Relaxed structures: I4/mmm In(001) on Fm-3m ZrC(100)

1 cell of In(001) on 1 of ZrC(100), with [010] along [011]; the film is strained by +0.6% and +0.6% in the plane and −1.1% along its normal. The learned potential PET-MAD placed the film on the substrate, for up to three pairs of terminations. DFT then relaxed up to 6 Å on each side of the interface, with the rest of the substrate held and the rest of the film rigid, and the same atoms of each slab alone.

The interface (C5In5Zr5), relaxed in r2SCAN+rVV10:
15
Lattice="3.3272 0 0 0 3.3272 0 0 0 34.56" pbc="T T F"
C 1.662 1.66 6.81
Zr 3.324 3.326 6.886
C 3.324 3.325 9.141
Zr 1.662 1.665 9.179
Zr 0 0 11.499
C 1.664 1.664 11.499
Zr 1.665 1.663 13.828
C 0.001 3.327 13.888
Zr 0.002 3.326 16.121
C 1.664 1.663 16.178
In 1.673 1.658 18.476
In 0.023 3.312 20.625
In 1.687 1.648 23.13
In 0.025 3.306 25.46
In 1.688 1.646 27.791

The strained slab of I4/mmm In(001) alone (In5), relaxed in r2SCAN+rVV10:
5
Lattice="3.3272 0 0 0 3.3272 0 0 0 22.4" pbc="T T F"
In 1.656 1.621 6.365
In 0.002 3.295 8.818
In 1.682 1.651 11.2
In 0.02 3.309 13.53
In 1.683 1.649 15.86
